Relaxed point defects in In2SnO5 (Pnma)

Each is one defect in a periodic cell, named by the atoms that it adds and removes. Nearby atoms may have rearranged, and its site needn't be the most stable one. Unless it was free, the lattice is the bulk crystal's, which may come from another functional.

In in place of one O atom (In33O79Sn16, charge +6, atomic moments summing to 0.9 μB), loosely relaxed in r2SCAN:
128
Lattice="7.2391 -7.3508 0 7.2391 7.3508 0 0 0 15.129" pbc="T T T"
O 1.157 -0.923 0.045
O 13.382 0.572 0.015
O 8.247 -0.897 0.158
O 8.326 2.775 0.173
O 4.229 -0.821 0.371
O 4.026 2.522 0.39
O 11.817 2.682 0.553
O 11.147 -1.042 0.849
Sn 4.522 -2.756 1.079
Sn 4.395 4.425 1.054
Sn 11.701 0.811 1.16
Sn 4.628 0.886 1.235
In 7.86 -6.543 1.397
In 7.93 -2.727 1.408
In 7.969 0.939 1.424
In 7.918 4.557 1.421
O 9.98 -2.94 2.283
O 2.861 -2.746 2.29
O 2.855 0.846 2.282
O 10.034 0.996 2.366
O 7.838 -4.641 2.632
O 5.808 -2.684 2.606
O 5.68 4.519 2.625
O 13 0.885 2.695
O 5.903 0.952 2.694
O 7.879 6.367 2.723
O 7.92 -0.903 2.786
O 7.903 2.824 2.823
In 9.825 -0.909 3.541
In 9.744 -4.665 3.585
In 2.552 -0.906 3.595
In 9.789 2.76 3.655
In 6.139 -4.587 3.847
In 6.168 -0.899 3.913
In 13.392 -0.89 3.889
In 6.16 2.825 3.933
O 9.447 -2.737 4.81
O 11.495 -0.868 4.773
O 4.262 -0.805 4.766
O 4.251 2.769 4.801
O 11.521 2.781 4.823
O 2.023 0.96 4.882
O 9.507 4.635 4.904
O 9.373 0.918 5.05
O 6.396 -2.696 5.201
O 6.432 0.989 5.244
O 6.366 -6.392 5.313
O 6.473 4.724 5.278
In 11.514 -2.621 6.034
In 4.292 -2.744 6.078
In 4.403 1.02 6.1
In 11.473 0.962 6.128
Sn 8.161 -2.575 6.26
Sn 8.038 -6.232 6.447
Sn 8.191 4.627 6.358
Sn 7.985 0.913 6.544
O 7.597 -4.304 6.978
O 7.465 -0.977 7.141
O 7.763 2.861 7.088
O 8.024 6.483 7.099
O 4.603 -0.96 7.347
O 9.809 -2.439 7.493
O 12.055 -0.816 7.478
O 2.682 1.305 7.51
O 4.776 3.246 7.451
O 4.623 -4.606 7.576
O 9.828 4.574 7.636
O 9.728 0.899 7.68
O 6.308 1.033 8.022
O 6.949 -6.327 8.257
In 2.728 -0.699 8.295
Sn 6.355 -4.448 8.64
In 10.248 -4.162 8.732
Sn 6.346 2.9 8.688
Sn 6.46 6.526 8.686
Sn 6.09 -0.787 8.785
In 10.368 -0.742 8.921
In 10.014 2.713 8.854
O 7.143 4.726 9.098
O 5.833 -2.665 9.457
O 8.266 -4.278 9.615
O 4.409 -0.07 9.945
O 7.969 2.433 9.893
O 7.756 -0.766 9.953
O 1.435 -0.253 9.961
O 4.834 2.865 10.101
O 10.245 -2.433 10.218
O 12.498 -0.854 10.261
O 10.288 0.942 10.356
O 5.797 -5.143 10.461
O 10.269 4.211 10.461
In 7.872 -5.89 11.007
In 8.31 -2.526 11.047
In 3.013 -1.072 11.14
In 8.189 4.119 11.196
In 8.345 0.804 11.294
In 4.98 -3.344 11.436
In 4.674 4.701 11.488
In 11.978 0.712 11.644
In 4.745 1.321 11.566
O 8.816 -4.35 12.203
O 6.511 0.833 12.444
O 6.549 4.48 12.387
O 6.843 -3.166 12.487
O 8.823 5.724 12.526
O 6.746 -6.603 12.581
O 4.567 -1.496 12.597
O 8.64 -0.947 12.569
O 8.627 2.532 12.606
O 4.437 2.977 12.834
O 11.643 -1.01 12.922
O 11.688 2.513 12.873
O 3.036 0.729 13.007
In 6.607 -0.945 13.793
In 6.59 2.73 13.849
In 6.652 6.272 13.762
Sn 2.689 2.617 13.878
Sn 2.816 -1.036 14.026
In 6.35 -4.832 14.078
Sn 9.95 -0.998 14.132
Sn 9.987 2.683 14.059
O 3.171 -2.867 14.624
O 10.102 -2.89 14.59
O 10.313 0.868 14.633
O 8.285 -5.009 15.024
O 6.281 -2.747 15.036
O 6.262 0.946 15.093
O 6.171 4.531 15.084
